Relaxed structures: Fm-3m SrO(100) on P-4m2 InGaAs2(001) [zincblende (100)]

5 cells of SrO(100) on 4 of InGaAs2(001), with [031] along [010]; the film is strained by +1.4% and +1.4% in the plane and −0.5% along its normal. The learned potential PET-MAD placed the film on the substrate, for up to three pairs of terminations. DFT then relaxed up to 6 Å on each side of the interface, with the rest of the substrate held and the rest of the film rigid, and the same atoms of each slab alone.

The interface (32 As, 16 Ga, 16 In, 35 O and 35 Sr atoms), relaxed in r2SCAN+rVV10:
134
Lattice="0 8.2574 0 -8.2574 0 0 0 0 53.76" pbc="T T F"
As -2.068 0.227 7.183
Ga -6.193 2.06 7.152
As -2.066 3.893 7.185
As -6.197 4.356 7.183
Ga -2.064 6.188 7.152
As -6.195 8.022 7.185
In -4.131 4.124 8.872
In -0.003 4.122 8.875
In -4.131 8.251 8.875
In -0.003 8.253 8.872
As -4.124 2.06 10.493
As -0.003 2.058 10.492
As -8.253 6.189 10.493
As -4.132 6.186 10.492
Ga -6.193 2.064 11.846
Ga -2.064 2.064 11.846
Ga -6.193 6.193 11.846
Ga -2.064 6.193 11.846
As -6.193 0 13.209
As -2.064 0 13.209
As -6.193 4.129 13.209
As -2.064 4.129 13.209
In -4.129 0 14.81
In 0 0 14.81
In -4.129 4.129 14.81
In 0 4.129 14.81
As -4.129 2.064 16.412
As 0 2.064 16.412
As -4.129 6.193 16.412
As 0 6.193 16.412
Ga -6.193 2.064 17.775
Ga -2.064 2.064 17.775
Ga -6.193 6.193 17.775
Ga -2.064 6.193 17.775
As -6.193 0 19.138
As -2.064 0 19.138
As -6.193 4.129 19.138
As -2.064 4.129 19.138
In -4.129 0 20.739
In 0 0 20.739
In -4.129 4.129 20.739
In 0 4.129 20.739
As -4.129 2.064 22.341
As 0 2.064 22.341
As -4.129 6.193 22.341
As 0 6.193 22.341
Ga -6.193 2.064 23.704
Ga -2.064 2.064 23.704
Ga -6.193 6.193 23.704
Ga -2.064 6.193 23.704
As -6.245 -0.001 25.02
As -2.005 0.001 25.02
As -6.23 4.125 25.117
As -2.026 4.132 25.117
In -4.125 8.254 26.481
In -8.253 0.001 26.688
In -4.128 4.125 26.68
In -8.256 4.131 26.829
As -4.527 1.966 28.187
As -3.722 6.282 28.185
As -0.086 1.963 28.46
As -8.162 6.299 28.461
Ga -2.382 1.358 29.063
Ga -5.86 6.899 29.064
O -2.436 0.868 30.925
O -5.796 7.385 30.927
Sr -8.242 0 31.138
Sr -5.02 1.784 31.214
Sr -3.203 6.466 31.208
Sr -1.561 3.435 31.299
Sr -6.662 4.816 31.299
O -4.111 4.125 31.48
O -7.387 2.499 31.56
O -0.837 5.75 31.56
Sr -2.464 0.828 33.817
O -4.9 1.582 33.812
O -1.65 3.253 33.846
O -6.571 4.998 33.845
O -3.322 6.67 33.811
Sr -5.758 7.423 33.816
O -8.24 8.255 33.805
Sr -7.428 2.445 33.895
Sr -4.11 4.126 33.858
Sr -0.794 5.808 33.894
O -2.459 0.823 36.401
Sr -4.936 1.649 36.401
O -7.414 2.474 36.401
Sr -1.634 3.3 36.401
O -4.111 4.126 36.401
Sr -6.588 4.952 36.401
O -0.808 5.777 36.401
Sr -3.285 6.603 36.401
O -5.762 7.429 36.401
Sr -8.239 8.255 36.401
Sr -2.459 0.823 38.962
O -4.936 1.649 38.962
Sr -7.414 2.474 38.962
O -1.634 3.3 38.962
Sr -4.111 4.126 38.962
O -6.588 4.952 38.962
Sr -0.808 5.777 38.962
O -3.285 6.603 38.962
Sr -5.762 7.429 38.962
O -8.239 8.255 38.962
O -2.459 0.823 41.524
Sr -4.936 1.649 41.524
O -7.414 2.474 41.524
Sr -1.634 3.3 41.524
O -4.111 4.126 41.524
Sr -6.588 4.952 41.524
O -0.808 5.777 41.524
Sr -3.285 6.603 41.524
O -5.762 7.429 41.524
Sr -8.239 8.255 41.524
Sr -2.458 0.824 44.086
O -4.94 1.647 44.088
Sr -7.413 2.475 44.086
O -1.637 3.299 44.088
Sr -4.11 4.127 44.086
O -6.592 4.95 44.088
Sr -0.807 5.778 44.086
O -3.289 6.602 44.088
Sr -5.761 7.43 44.086
O -8.243 8.253 44.088
O -2.461 0.816 46.551
Sr -4.938 1.647 46.612
O -7.415 2.467 46.551
Sr -1.635 3.298 46.612
O -4.113 4.118 46.551
Sr -6.59 4.95 46.612
O -0.81 5.77 46.551
Sr -3.287 6.601 46.612
O -5.764 7.421 46.551
Sr -8.241 8.252 46.612

The strained slab of Fm-3m SrO(100) alone (35 O and 35 Sr atoms), relaxed in r2SCAN+rVV10:
70
Lattice="0 8.2574 0 -8.2574 0 0 0 0 28.8" pbc="T T F"
O -2.453 0.82 6.816
Sr -4.93 1.648 6.762
O -7.407 2.471 6.816
Sr -1.627 3.299 6.762
O -4.104 4.123 6.816
Sr -6.582 4.951 6.762
O -0.801 5.774 6.816
Sr -3.279 6.602 6.762
O -5.756 7.426 6.816
Sr -8.233 8.254 6.762
Sr -2.453 0.823 9.286
O -4.93 1.648 9.261
Sr -7.407 2.474 9.286
O -1.627 3.3 9.261
Sr -4.104 4.125 9.286
O -6.582 4.951 9.261
Sr -0.801 5.777 9.286
O -3.279 6.603 9.261
Sr -5.756 7.428 9.286
O -8.233 8.254 9.261
O -2.452 0.823 11.839
Sr -4.929 1.649 11.839
O -7.407 2.475 11.839
Sr -1.626 3.3 11.839
O -4.104 4.126 11.839
Sr -6.581 4.952 11.839
O -0.801 5.778 11.839
Sr -3.278 6.603 11.839
O -5.755 7.429 11.839
Sr -8.232 8.255 11.839
Sr -2.452 0.823 14.4
O -4.929 1.649 14.4
Sr -7.407 2.475 14.4
O -1.626 3.3 14.4
Sr -4.104 4.126 14.4
O -6.581 4.952 14.4
Sr -0.801 5.778 14.4
O -3.278 6.603 14.4
Sr -5.755 7.429 14.4
O -8.232 8.255 14.4
O -2.452 0.823 16.962
Sr -4.929 1.649 16.962
O -7.407 2.475 16.962
Sr -1.626 3.3 16.962
O -4.104 4.126 16.962
Sr -6.581 4.952 16.962
O -0.801 5.778 16.962
Sr -3.278 6.603 16.962
O -5.755 7.429 16.962
Sr -8.232 8.255 16.962
Sr -2.451 0.824 19.524
O -4.933 1.647 19.526
Sr -7.406 2.476 19.524
O -1.63 3.299 19.526
Sr -4.103 4.127 19.524
O -6.585 4.95 19.526
Sr -0.8 5.779 19.524
O -3.282 6.602 19.526
Sr -5.754 7.43 19.524
O -8.236 8.253 19.526
O -2.454 0.816 21.989
O -7.408 2.467 21.989
O -4.106 4.119 21.989
O -0.802 5.77 21.989
O -5.757 7.422 21.989
Sr -4.931 1.647 22.05
Sr -1.628 3.298 22.05
Sr -6.582 4.95 22.05
Sr -3.28 6.601 22.05
Sr -8.234 8.253 22.05

The interface (32 As, 16 Ga, 16 In, 35 O and 35 Sr atoms), relaxed in r2SCAN+rVV10:
134
Lattice="0 8.2574 0 -8.2574 0 0 0 0 53.76" pbc="T T F"
In 0 0.005 7.174
In -4.129 4.133 7.174
As -4.127 1.664 7.425
As 0.001 2.473 7.423
As -8.255 5.793 7.425
As -4.128 6.602 7.423
Ga -6.194 2.063 8.874
Ga -2.065 2.064 8.874
Ga -6.193 6.193 8.874
Ga -2.065 6.191 8.874
As -6.18 4.128 10.27
As -2.076 4.127 10.272
As -6.205 8.255 10.272
As -2.051 8.256 10.27
In -4.129 0 11.869
In 0 0 11.869
In -4.129 4.129 11.869
In 0 4.129 11.869
As -4.129 2.064 13.47
As 0 2.064 13.47
As -4.129 6.193 13.47
As 0 6.193 13.47
Ga -6.193 2.064 14.833
Ga -2.064 2.064 14.833
Ga -6.193 6.193 14.833
Ga -2.064 6.193 14.833
As -6.193 0 16.196
As -2.064 0 16.196
As -6.193 4.129 16.196
As -2.064 4.129 16.196
In -4.129 0 17.798
In 0 0 17.798
In -4.129 4.129 17.798
In 0 4.129 17.798
As -4.129 2.064 19.399
As 0 2.064 19.399
As -4.129 6.193 19.399
As 0 6.193 19.399
Ga -6.193 2.064 20.762
Ga -2.064 2.064 20.762
Ga -6.193 6.193 20.762
Ga -2.064 6.193 20.762
As -6.193 0 22.125
As -2.064 0 22.125
As -6.193 4.129 22.125
As -2.064 4.129 22.125
In -4.129 0 23.727
In 0 0 23.727
In -4.129 4.129 23.727
In 0 4.129 23.727
As -8.219 2.077 25.265
As -4.16 2.052 25.266
As -8.226 6.181 25.388
As -4.164 6.206 25.387
Ga -2.06 2.062 26.529
Ga -6.19 2.07 26.682
Ga -2.068 6.195 26.721
Ga -6.195 6.2 26.876
As -1.625 0.092 28.028
As -2.5 4.031 28.028
As -6.379 0.149 28.272
As -6 3.997 28.268
In -3.917 0.836 28.906
In -0.199 3.32 28.906
O -3.749 1.254 31.055
O -0.355 2.901 31.054
Sr -1.147 0.295 31.177
Sr -6.181 2.076 31.219
Sr -2.954 3.861 31.18
Sr -7.758 5.497 31.308
Sr -4.593 6.919 31.31
O -2.049 6.206 31.437
O -5.343 4.595 31.521
O -7.013 7.824 31.522
O -1.251 0.476 33.783
Sr -3.685 1.252 33.782
O -6.178 2.079 33.787
Sr -0.413 2.906 33.781
O -2.848 3.682 33.784
O -7.844 5.346 33.819
Sr -2.048 6.208 33.835
O -4.51 7.07 33.819
Sr -5.357 4.531 33.875
Sr -6.999 7.884 33.876
Sr -1.223 0.428 36.377
O -3.7 1.254 36.377
Sr -6.178 2.079 36.377
O -0.397 2.905 36.377
Sr -2.875 3.731 36.377
O -5.352 4.556 36.377
Sr -7.829 5.382 36.377
O -2.049 6.208 36.377
Sr -4.526 7.034 36.377
O -7.003 7.859 36.377
O -1.223 0.428 38.939
Sr -3.7 1.254 38.939
O -6.178 2.079 38.939
Sr -0.397 2.905 38.939
O -2.875 3.731 38.939
Sr -5.352 4.556 38.939
O -7.829 5.382 38.939
Sr -2.049 6.208 38.939
O -4.526 7.034 38.939
Sr -7.003 7.859 38.939
Sr -1.223 0.428 41.5
O -3.7 1.254 41.5
Sr -6.178 2.079 41.5
O -0.397 2.905 41.5
Sr -2.875 3.731 41.5
O -5.352 4.556 41.5
Sr -7.829 5.382 41.5
O -2.049 6.208 41.5
Sr -4.526 7.034 41.5
O -7.003 7.859 41.5
O -1.227 0.426 44.065
Sr -3.7 1.254 44.063
O -6.181 2.078 44.065
Sr -0.397 2.906 44.063
O -2.878 3.729 44.065
Sr -5.351 4.558 44.063
O -7.833 5.381 44.065
Sr -2.048 6.209 44.063
O -4.53 7.032 44.065
Sr -7.003 7.86 44.063
O -3.702 1.246 46.527
O -0.399 2.897 46.527
O -5.354 4.549 46.527
O -2.051 6.2 46.527
O -7.005 7.852 46.527
Sr -1.225 0.426 46.589
Sr -6.179 2.077 46.589
Sr -2.876 3.729 46.589
Sr -7.831 5.38 46.589
Sr -4.528 7.032 46.589
